Relaxed structures: F-43m AlAs(110) on I41/a SrWO4(001)

4 cells of AlAs(110) on 3 of SrWO4(001), with [1-10] along [110]; the film is strained by +1.2% and −4.6% in the plane and +0.5% along its normal. The learned potential PET-MAD placed the film on the substrate, for up to three pairs of terminations. DFT then relaxed up to 6 Å on each side of the interface, with the rest of the substrate held and the rest of the film rigid, and the same atoms of each slab alone.

The strained slab of F-43m AlAs(110) alone (36 Al and 36 As atoms), relaxed in r2SCAN+rVV10:
72
Lattice="5.4062 5.4062 0 -10.8124 5.4062 0 0 0 30.24" pbc="T T F"
As -3.718 3.507 6.829
As -1.015 6.211 6.828
As -7.773 7.562 6.828
As -5.07 10.265 6.828
Al -1.503 3.996 7.547
Al -8.261 5.347 7.547
Al 1.2 6.699 7.547
Al -5.558 8.05 7.546
Al -0.505 0.294 8.979
Al 2.198 2.997 8.979
Al -4.559 4.349 8.979
Al -1.856 7.052 8.979
As -0.205 2.697 9.105
As -6.963 4.049 9.105
As 2.498 5.401 9.105
As -4.26 6.752 9.105
As -3.611 3.401 11.066
Al -1.204 3.698 11.115
Al -7.962 5.049 11.115
As -0.908 6.104 11.066
Al 1.499 6.401 11.115
As -7.666 7.456 11.066
Al -5.259 7.752 11.115
As -4.962 10.159 11.066
Al -0.521 0.31 13.106
As -0.212 2.705 13.106
Al 2.183 3.013 13.106
As -6.969 4.057 13.106
Al -4.575 4.364 13.106
As 2.492 5.409 13.106
As -4.266 6.76 13.106
Al -1.872 7.067 13.106
As -3.59 3.381 15.118
Al -1.196 3.688 15.119
Al -7.954 5.04 15.119
As -0.887 6.084 15.118
Al 1.507 6.392 15.119
As -7.645 7.436 15.118
Al -5.251 7.743 15.119
As -4.942 10.139 15.118
Al -0.521 0.31 17.131
As -0.212 2.705 17.131
Al 2.183 3.013 17.131
As -6.969 4.057 17.131
Al -4.575 4.364 17.131
As 2.492 5.409 17.131
As -4.266 6.76 17.131
Al -1.872 7.067 17.131
Al -1.208 3.702 19.118
Al -7.966 5.054 19.118
Al 1.495 6.405 19.118
Al -5.263 7.757 19.118
As -3.612 3.403 19.164
As -0.909 6.106 19.164
As -7.667 7.457 19.164
As -4.963 10.161 19.164
As -0.207 2.7 21.123
As -6.965 4.052 21.123
As 2.496 5.403 21.123
As -4.262 6.755 21.123
Al -0.507 0.298 21.254
Al 2.196 3.001 21.254
Al -4.562 4.353 21.254
Al -1.859 7.056 21.254
Al -1.514 4.005 22.672
Al -8.272 5.356 22.672
Al 1.189 6.708 22.672
Al -5.569 8.059 22.672
As -3.72 3.507 23.395
As -1.017 6.21 23.395
As -7.775 7.562 23.395
As -5.071 10.265 23.395
